Relaxed structures: Ia-3 Tm2O3(110) on Pm-3m LaAlO3(110)

1 cell of Tm2O3(110) on 4 of LaAlO3(110), with [1-11] along [1-12]; the film is strained by +3.0% and +3.0% in the plane and −2.7% along its normal. The learned potential PET-MAD placed the film on the substrate, for up to three pairs of terminations. DFT then relaxed up to 6 Å on each side of the interface, with the rest of the substrate held and the rest of the film rigid, and the same atoms of each slab alone.

The interface (28 Al, 28 La, 144 O and 40 Tm atoms), relaxed in r2SCAN+rVV10:
240
Lattice="7.5497 5.3384 0 -7.5497 5.3384 0 0 0 50.4" pbc="T T F"
O -5.662 4.324 6.808
O -1.887 4.324 6.808
O 1.888 4.324 6.808
O 5.663 4.324 6.808
O 0.001 2.529 7.708
O -3.774 7.867 7.708
O 0.001 7.867 7.708
O 3.776 7.867 7.708
La -3.774 5.275 7.772
La 0.001 5.275 7.772
La 3.776 5.275 7.772
La 0.001 10.614 7.772
Al -1.886 2.825 7.881
Al 1.889 2.825 7.881
Al -1.886 8.163 7.881
Al 1.889 8.163 7.881
O -5.661 6.617 9.016
O -1.886 6.617 9.016
O 1.889 6.617 9.016
O 5.664 6.617 9.016
O -1.887 3.895 9.334
O 1.887 3.895 9.334
O -1.887 9.234 9.334
O 1.888 9.234 9.334
O 0 0.019 10.492
La -0.002 2.647 10.517
Al -5.661 5.342 10.491
Al -1.887 5.342 10.491
Al 1.888 5.342 10.491
Al 5.663 5.342 10.491
O -3.775 5.357 10.492
O 0 5.357 10.492
O 3.775 5.357 10.492
La -3.777 7.985 10.517
La -0.002 7.986 10.517
La 3.773 7.986 10.517
O -1.887 1.38 11.785
O 1.888 1.38 11.785
O -1.887 6.718 11.785
O 1.888 6.718 11.785
O -5.66 4.064 11.9
O -1.885 4.064 11.9
O 1.889 4.064 11.9
O 5.664 4.064 11.9
La 0 0 13.168
O -3.775 2.669 13.168
Al -1.887 2.669 13.168
O 0 2.669 13.168
Al 1.887 2.669 13.168
O 3.775 2.669 13.168
La -3.775 5.338 13.168
La 0 5.338 13.168
La 3.775 5.338 13.168
Al -1.887 8.008 13.168
O 0 8.008 13.168
Al 1.887 8.008 13.168
O -1.887 1.335 14.502
O 1.887 1.335 14.502
O -5.662 4.004 14.502
O -1.887 4.004 14.502
O 1.887 4.004 14.502
O 5.662 4.004 14.502
O -1.887 6.673 14.502
O 1.887 6.673 14.502
O 0 0 15.837
La -3.775 2.669 15.837
La 0 2.669 15.837
La 3.775 2.669 15.837
Al -5.662 5.338 15.837
O -3.775 5.338 15.837
Al -1.887 5.338 15.837
O 0 5.338 15.837
Al 1.887 5.338 15.837
O 3.775 5.338 15.837
Al 5.662 5.338 15.837
La 0 8.008 15.837
O -1.887 1.335 17.172
O 1.887 1.335 17.172
O -5.662 4.004 17.172
O -1.887 4.004 17.172
O 1.887 4.004 17.172
O 5.662 4.004 17.172
O -1.887 6.673 17.172
O 1.887 6.673 17.172
La 0 0 18.506
O -3.775 2.669 18.506
Al -1.887 2.669 18.506
O 0 2.669 18.506
Al 1.887 2.669 18.506
O 3.775 2.669 18.506
La -3.775 5.338 18.506
La 0 5.338 18.506
La 3.775 5.338 18.506
Al -1.887 8.008 18.506
O 0 8.008 18.506
Al 1.887 8.008 18.506
O -5.623 4.073 19.768
O -1.933 4.074 19.772
O 1.93 4.06 19.783
O 5.624 4.076 19.763
O -1.881 1.401 19.933
O 1.875 1.397 19.921
O -1.88 6.741 19.929
O 1.888 6.732 19.929
La 3.774 2.711 21.105
O 0.007 5.296 21.087
La 3.774 7.941 21.12
O -0.007 10.651 21.118
La -0.003 2.656 21.176
Al -5.704 5.325 21.178
Al -1.846 5.324 21.197
Al 1.873 5.319 21.245
Al 5.676 5.313 21.221
O -3.779 5.438 21.233
O 3.779 5.384 21.21
La 0.011 7.956 21.182
O -1.954 3.851 22.326
O -1.874 9.156 22.31
O 1.937 9.198 22.32
O 1.894 3.845 22.352
O -5.794 6.517 22.748
O -1.749 6.479 22.761
O 1.822 6.507 22.765
O 5.72 6.512 22.772
Al 1.893 2.74 23.727
Al -1.915 2.778 23.736
La -3.785 5.291 23.703
Al -1.861 8.059 23.703
Al 1.891 8.108 23.725
O -3.765 7.756 23.791
O 3.765 7.827 23.86
O -0.046 2.64 23.974
O 0.043 7.929 23.966
La 3.779 5.321 24.138
La 7.514 5.347 24.202
La 0.026 5.269 24.434
O 5.624 4.052 24.892
O -5.584 4.213 24.898
O -2.022 4.182 24.946
O 1.966 4.002 24.997
O 3.847 5.451 26.545
O -0.088 0.151 26.599
O 0.044 4.928 26.805
Tm 5.608 3.976 27.041
Tm 1.545 9.233 26.979
Tm -2.017 4.017 27.124
Tm 2.19 4.066 27.179
O -4.002 3.111 27.263
O -3.634 8.031 27.316
O -0.149 8.007 27.316
Tm 3.968 6.705 28.445
O -5.661 5.174 28.627
O -2.202 5.557 28.558
Tm -0.061 6.312 28.649
Tm -0.027 1.034 28.691
O -1.595 2.629 28.675
O 1.5 2.646 28.806
O 2.082 5.545 28.836
O 5.574 5.162 28.879
Tm -4.104 6.748 28.955
O 0.067 7.966 30.197
Tm -2.22 4.046 30.336
O 3.556 7.902 30.298
O 3.883 3.013 30.447
Tm 1.825 4.035 30.52
O -0.212 5.072 30.594
Tm 1.841 9.366 30.552
O 0.122 0.137 30.746
Tm -1.658 9.353 30.735
O -3.91 5.411 30.84
O 1.601 2.486 32.133
O -1.848 2.916 32.136
Tm 0.206 6.708 32.088
O 2.179 5.417 32.252
Tm 3.729 7.023 32.306
Tm -3.813 7.064 32.299
O 5.281 5.421 32.358
Tm -0.301 1.355 32.518
O -1.692 7.834 32.47
O 1.748 8.27 32.472
O -3.726 5.415 33.773
O -0.239 5.473 33.849
Tm 1.576 3.993 33.864
O 0.104 10.394 33.99
Tm -1.941 4.03 34.084
Tm 5.611 4.027 34.085
O 3.564 3.001 34.181
O -3.641 2.585 34.319
Tm -5.456 4.064 34.306
O -0.158 2.643 34.396
O 1.922 5.127 35.699
O 5.362 5.561 35.699
Tm -3.58 6.701 35.651
O -1.61 7.971 35.811
Tm -0.066 0.995 35.87
Tm -0.06 6.372 35.864
O 1.491 7.979 35.92
O -2.031 5.14 36.034
O -5.481 5.574 36.036
Tm 3.465 6.69 36.081
O 0.042 2.647 37.335
O 3.544 2.591 37.42
Tm 5.357 4.05 37.431
O -3.671 3.002 37.545
Tm 1.837 4.029 37.648
Tm 1.835 9.369 37.649
O -0.211 10.396 37.753
Tm -1.683 4.007 37.865
O 0.13 5.466 37.878
O 3.63 5.41 37.961
Tm 0.202 1.379 39.29
O 1.592 7.821 39.327
O -5.379 5.41 39.443
O -1.842 8.268 39.352
Tm -3.829 7.034 39.492
Tm 3.743 7.04 39.505
O -2.257 5.41 39.569
O -1.706 2.513 39.664
O 1.757 2.982 39.706
Tm -0.315 6.665 39.702
O 3.863 5.386 41.065
O 7.339 5.457 41.075
Tm 1.612 9.314 41.127
O 0.079 5.058 41.306
O -3.989 2.938 41.439
Tm 5.626 3.984 41.414
Tm -1.99 4.001 41.461
O -3.661 7.832 41.595
Tm 2.07 4.017 41.721
O -0.12 7.935 41.724
O -1.605 2.477 42.928
Tm 4.064 6.575 42.914
O -5.621 5.083 42.999
Tm -0.071 0.98 43.083
O -2.151 5.651 43.107
Tm -0.043 6.29 43.067
O 1.598 2.517 43.234
O 5.627 5.049 43.343
O 2.034 5.772 43.303
Tm -4.17 6.57 43.27

The strained slab of Ia-3 Tm2O3(110) alone (60 O and 40 Tm atoms), relaxed in r2SCAN+rVV10:
100
Lattice="7.5497 5.3384 0 -7.5497 5.3384 0 0 0 30.24" pbc="T T F"
O 3.87 5.296 6.893
O 7.402 5.361 6.96
Tm 1.456 9.274 7.122
O -3.994 3.144 7.215
O 0.102 4.633 7.162
Tm -1.93 3.981 7.305
Tm 5.581 4.048 7.283
Tm 2.201 4.043 7.449
O -3.61 7.949 7.486
O -0.099 7.962 7.51
Tm 3.943 6.704 8.545
O -2.183 5.463 8.734
O -1.646 2.592 8.828
O -5.662 5.062 8.817
Tm -0.038 6.233 8.825
Tm -0.032 0.986 8.91
O 1.542 2.565 9.036
O 5.543 5.116 9.116
O 2.099 5.485 9.062
Tm -4.089 6.684 9.135
O 0.06 7.894 10.403
Tm -2.225 3.988 10.535
O 3.55 7.853 10.476
O 3.894 2.938 10.645
Tm 1.834 3.969 10.737
Tm 1.835 9.29 10.749
O -0.208 5.002 10.794
Tm -1.659 9.283 10.945
O -3.903 5.35 11.031
O -7.427 5.41 10.953
O 1.6 2.42 12.341
O -1.849 2.849 12.344
Tm 0.206 6.642 12.296
O 2.178 5.351 12.46
Tm -3.814 6.998 12.507
Tm 3.729 6.957 12.514
O 5.28 5.355 12.566
Tm -0.301 1.289 12.726
O -1.692 7.768 12.678
O 1.747 8.203 12.68
O -3.726 5.349 13.98
Tm 1.576 3.927 14.072
O -0.24 5.407 14.057
O 0.104 10.328 14.198
Tm -1.941 3.964 14.292
Tm -1.939 9.3 14.293
O 3.563 2.936 14.389
Tm -5.456 3.998 14.514
O 3.908 7.857 14.527
O -0.159 2.577 14.604
O 1.922 5.061 15.906
O 5.362 5.495 15.906
Tm -3.581 6.635 15.859
O -1.611 7.905 16.019
Tm -0.066 0.928 16.077
Tm -0.06 6.306 16.072
O 1.491 7.913 16.127
O -2.032 5.074 16.242
O -5.482 5.508 16.244
Tm 3.464 6.624 16.289
O 0.042 2.582 17.543
O 3.543 2.525 17.628
Tm 5.356 3.984 17.638
O -3.671 2.937 17.753
Tm 1.836 3.963 17.856
Tm 1.834 9.303 17.857
O -0.212 10.33 17.961
Tm -1.683 3.941 18.073
O 0.129 5.4 18.086
O 3.63 5.344 18.168
Tm 0.202 1.313 19.498
O 1.591 7.755 19.535
O -1.842 8.202 19.56
O -5.38 5.344 19.651
Tm -3.83 6.968 19.7
Tm 3.743 6.974 19.713
O -2.258 5.344 19.777
O -1.707 2.447 19.872
O 1.756 2.916 19.914
Tm -0.316 6.599 19.91
O 3.863 5.32 21.273
O 7.338 5.391 21.283
Tm 1.612 9.248 21.334
O 0.079 4.992 21.514
O -3.99 2.873 21.646
Tm -1.924 9.256 21.621
Tm -1.99 3.935 21.669
O -3.662 7.766 21.803
Tm 2.069 3.951 21.928
O -0.121 7.869 21.932
O -1.605 2.411 23.136
Tm 4.064 6.509 23.122
O -5.621 5.017 23.207
Tm -0.071 0.914 23.29
O -2.151 5.585 23.315
Tm -0.043 6.224 23.275
O 1.598 2.451 23.442
O 2.033 5.706 23.511
Tm -4.17 6.504 23.478
O 5.626 4.983 23.551

The interface (28 Al, 28 La, 144 O and 40 Tm atoms), relaxed in r2SCAN+rVV10:
240
Lattice="7.5497 5.3384 0 -7.5497 5.3384 0 0 0 50.4" pbc="T T F"
O -5.662 4.324 6.769
O -1.887 4.324 6.769
O 1.888 4.324 6.769
O 5.663 4.324 6.769
O 0.001 2.529 7.67
La -3.774 5.275 7.734
La 0.001 5.275 7.734
La 3.776 5.275 7.734
O -3.774 7.867 7.67
O 0.001 7.867 7.67
O 3.776 7.867 7.67
La 0.001 10.614 7.734
Al -1.886 2.825 7.843
Al 1.889 2.825 7.843
Al -1.886 8.163 7.843
Al 1.889 8.163 7.843
O -5.661 6.617 8.978
O -1.886 6.617 8.978
O 1.889 6.617 8.978
O 5.664 6.617 8.978
O -1.887 3.895 9.295
O 1.887 3.895 9.295
O -1.887 9.234 9.295
O 1.888 9.234 9.295
O 0 0.019 10.454
La -0.002 2.647 10.479
Al -5.661 5.342 10.453
Al -1.887 5.342 10.453
Al 1.888 5.342 10.453
Al 5.663 5.342 10.453
O -3.775 5.357 10.454
O 0 5.357 10.454
O 3.775 5.357 10.454
La -3.777 7.985 10.479
La -0.002 7.986 10.479
La 3.773 7.986 10.479
O -1.887 1.38 11.747
O 1.888 1.38 11.747
O -1.887 6.718 11.747
O 1.888 6.718 11.747
O -5.66 4.064 11.862
O -1.885 4.064 11.862
O 1.889 4.064 11.862
O 5.664 4.064 11.862
La 0 0 13.129
O -3.775 2.669 13.129
Al -1.887 2.669 13.129
O 0 2.669 13.129
Al 1.887 2.669 13.129
O 3.775 2.669 13.129
La -3.775 5.338 13.129
La 0 5.338 13.129
La 3.775 5.338 13.129
Al -1.887 8.008 13.129
O 0 8.008 13.129
Al 1.887 8.008 13.129
O -1.887 1.335 14.464
O 1.887 1.335 14.464
O -5.662 4.004 14.464
O -1.887 4.004 14.464
O 1.887 4.004 14.464
O 5.662 4.004 14.464
O -1.887 6.673 14.464
O 1.887 6.673 14.464
O 0 0 15.799
La -3.775 2.669 15.799
La 0 2.669 15.799
La 3.775 2.669 15.799
Al -5.662 5.338 15.799
O -3.775 5.338 15.799
Al -1.887 5.338 15.799
O 0 5.338 15.799
Al 1.887 5.338 15.799
O 3.775 5.338 15.799
Al 5.662 5.338 15.799
La 0 8.008 15.799
O -1.887 1.335 17.133
O 1.887 1.335 17.133
O -5.662 4.004 17.133
O -1.887 4.004 17.133
O 1.887 4.004 17.133
O 5.662 4.004 17.133
O -1.887 6.673 17.133
O 1.887 6.673 17.133
La 0 0 18.468
O -3.775 2.669 18.468
Al -1.887 2.669 18.468
O 0 2.669 18.468
Al 1.887 2.669 18.468
O 3.775 2.669 18.468
La -3.775 5.338 18.468
La 0 5.338 18.468
La 3.775 5.338 18.468
Al -1.887 8.008 18.468
O 0 8.008 18.468
Al 1.887 8.008 18.468
O -5.658 4.078 19.73
O -1.88 4.071 19.736
O 1.873 4.083 19.719
O 5.666 4.06 19.74
O -1.895 1.394 19.883
O 1.898 1.404 19.895
O -1.891 6.731 19.882
O 1.889 6.743 19.889
O -0.004 0.02 21.112
La 0.002 2.615 21.112
O 3.774 5.345 21.117
La -3.78 8.001 21.114
La 0 8.028 21.096
La 3.777 7.984 21.112
Al -5.667 5.327 21.187
Al -1.889 5.328 21.151
Al 1.899 5.322 21.155
Al 5.659 5.322 21.178
O -3.771 5.355 21.164
O 0.004 5.395 21.172
O 1.852 3.829 22.258
O -1.862 3.874 22.297
O -1.883 9.198 22.307
O 1.897 9.176 22.275
O -5.678 6.485 22.73
O -1.899 6.523 22.708
O 1.929 6.519 22.713
O 5.653 6.523 22.704
Al -1.86 2.76 23.676
Al 1.876 2.759 23.687
Al -1.914 8.086 23.682
Al 1.896 8.11 23.682
O 0.002 2.507 23.839
O -3.807 7.846 23.822
O 0.015 7.874 23.837
O 3.793 7.928 23.845
La 0.022 5.341 23.857
La -3.754 5.305 23.987
La 3.786 5.366 24.102
La -0.055 10.63 24.168
O 1.857 4.217 24.795
O 5.609 4.021 24.922
O -5.636 4.148 24.869
O -1.826 4.128 24.861
O 3.799 5.705 26.485
O -0.12 10.56 26.59
O -3.612 5.266 26.819
O -0.005 5.748 26.791
Tm -1.549 4.275 26.93
Tm 1.858 4.33 26.96
Tm -5.642 4.458 27.005
O 0.225 2.979 27.105
Tm 5.321 4.079 27.069
O 3.465 2.983 27.18
O 1.98 8.118 28.248
Tm -0.278 1.378 28.344
O -2.153 2.836 28.416
Tm 3.752 6.719 28.54
Tm -3.77 6.764 28.539
O -1.714 7.727 28.498
O -5.822 5.7 28.755
Tm 0.27 6.762 28.775
O 2.051 5.343 28.904
O 5.499 5.319 28.863
O 0.025 2.439 30.241
O 3.517 2.889 30.248
Tm -5.396 4.03 30.219
O -3.469 5.297 30.343
Tm -1.924 3.684 30.43
O -0.368 5.307 30.386
Tm -1.917 8.986 30.384
O 0.237 8.213 30.543
Tm 1.588 4.018 30.599
O 3.656 7.775 30.552
O -5.883 5.238 31.932
O 5.73 5.296 31.856
Tm -4.068 6.718 31.947
O 2.01 5.655 32.073
Tm -0.035 1.343 32.168
Tm -0.033 6.684 32.168
O -2.08 7.71 32.265
O -1.735 2.788 32.403
Tm 4 6.646 32.389
O 1.747 2.73 32.479
Tm -1.675 9.349 33.734
O -0.282 5.15 33.782
O -3.722 5.584 33.782
Tm -5.704 4.339 33.947
O 0.296 8.078 33.894
Tm 1.84 4.378 33.953
O 3.397 8.07 34.003
O -0.126 0.233 34.117
O 3.974 5.137 34.119
Tm -2.179 4.021 34.164
O 1.948 2.725 35.418
Tm -0.287 6.661 35.514
O -2.1 8.12 35.503
O -1.765 2.37 35.628
Tm -3.807 6.682 35.731
Tm 3.74 6.68 35.732
O 1.695 5.653 35.836
Tm 0.223 1.366 35.949
O -5.514 5.245 35.961
O -2.013 5.301 36.044
O -4.044 2.887 37.344
Tm 2.112 4.003 37.299
O 0.057 7.795 37.347
Tm -1.908 3.647 37.51
O 4.084 5.294 37.463
Tm -1.915 9.026 37.517
O 7.187 5.29 37.569
O 0.214 2.877 37.681
O -3.896 7.78 37.683
Tm 1.605 9.356 37.729
O -1.841 5.303 39.052
O 1.694 5.204 39.151
Tm 3.485 6.692 39.158
O -5.54 5.647 39.299
Tm -0.031 1.332 39.37
O -2.078 2.373 39.446
Tm -0.024 6.694 39.359
Tm -3.538 6.671 39.577
O -1.745 8.167 39.632
O 1.764 8.091 39.702
Tm -1.672 3.968 41.008
O 0.273 2.73 41.11
O 7.269 5.175 41.101
O 3.829 5.569 41.064
Tm 1.854 4.318 41.256
Tm -5.709 4.383 41.328
O -0.098 5.616 41.349
O 3.46 2.702 41.356
O -3.567 5.182 41.408
Tm 5.431 3.947 41.633
O 1.902 8.025 42.727
Tm -0.364 1.295 42.793
O -2.118 2.76 42.761
Tm -3.797 6.639 42.938
Tm 3.775 6.62 42.969
O -5.832 5.966 43.103
Tm 0.329 6.688 43.141
O -1.751 7.516 43.058
O 1.951 5.234 43.274
O 5.515 5.351 43.334

The strained slab of Ia-3 Tm2O3(110) alone (60 O and 40 Tm atoms), relaxed in r2SCAN+rVV10:
100
Lattice="7.5497 5.3384 0 -7.5497 5.3384 0 0 0 30.24" pbc="T T F"
O 3.727 5.591 6.886
O 0.238 2.829 7.045
Tm -1.533 4.093 7.014
O -0.218 10.22 6.975
Tm -5.682 4.427 7.187
Tm 1.905 4.351 7.187
O -3.555 5.003 7.156
O -0.093 5.545 7.249
O 3.425 2.887 7.322
Tm 5.289 4.117 7.336
O 1.96 8.092 8.428
Tm -0.262 1.308 8.47
O -2.064 2.794 8.588
Tm -3.714 6.678 8.7
O -1.731 7.726 8.723
Tm 3.741 6.696 8.753
O -5.799 5.634 8.878
Tm 0.23 6.722 9.024
O 2.044 5.266 9.113
O 5.473 5.293 9.106
O 0.062 2.379 10.404
O 3.523 2.833 10.443
Tm -5.381 4.002 10.415
Tm -1.895 3.652 10.622
O -3.46 5.259 10.551
O -0.354 5.268 10.647
Tm -1.916 8.95 10.607
Tm 1.608 3.962 10.82
O 3.673 7.763 10.761
O 0.248 8.193 10.771
O -5.861 5.206 12.147
O 5.752 5.264 12.07
Tm -4.046 6.686 12.162
O 2.032 5.623 12.288
Tm -0.013 1.311 12.382
Tm -0.011 6.652 12.383
O -2.058 7.678 12.479
O -1.713 2.756 12.617
Tm 4.022 6.614 12.604
O 1.769 2.697 12.694
Tm -1.653 9.316 13.949
O -0.26 5.118 13.996
O -3.7 5.552 13.996
O 0.318 8.046 14.109
Tm -5.682 4.307 14.162
Tm 1.862 4.346 14.168
O 3.419 8.038 14.218
O -0.104 0.201 14.332
O 3.996 5.105 14.334
Tm -2.157 3.989 14.379
O 1.97 2.693 15.633
Tm -0.265 6.629 15.729
O -2.078 8.088 15.718
O -1.743 2.338 15.843
Tm 3.762 6.648 15.947
Tm -3.785 6.65 15.946
O 1.716 5.621 16.051
Tm 0.245 1.334 16.163
O -5.492 5.213 16.176
O -1.992 5.269 16.259
Tm 2.134 3.971 17.514
O -4.022 2.855 17.559
O 0.079 7.763 17.562
Tm -1.886 3.614 17.725
O 4.106 5.262 17.678
Tm -1.893 8.994 17.732
O 7.209 5.258 17.784
O 0.236 2.845 17.896
O -3.874 7.748 17.897
Tm 1.627 9.324 17.944
O -1.819 5.271 19.267
O 1.716 5.171 19.366
Tm 3.507 6.66 19.373
O -5.518 5.615 19.514
Tm -0.009 1.3 19.585
Tm -0.002 6.662 19.574
O -2.056 2.341 19.661
Tm -3.516 6.639 19.792
O -1.723 8.135 19.847
O 1.786 8.059 19.917
Tm -1.65 3.936 21.222
O 0.295 2.697 21.325
O 3.851 5.537 21.279
O -0.259 10.482 21.316
Tm 1.876 4.286 21.47
Tm -5.687 4.351 21.543
O 3.482 2.67 21.571
O -3.545 5.15 21.623
O -0.076 5.584 21.563
Tm 5.453 3.914 21.848
O 1.924 7.993 22.942
Tm -0.342 1.263 23.008
O -2.095 2.728 22.976
Tm -3.775 6.607 23.153
Tm 3.796 6.588 23.184
O -5.81 5.934 23.318
O -1.729 7.484 23.273
Tm 0.351 6.656 23.356
O 1.973 5.202 23.489
O 5.537 5.319 23.549
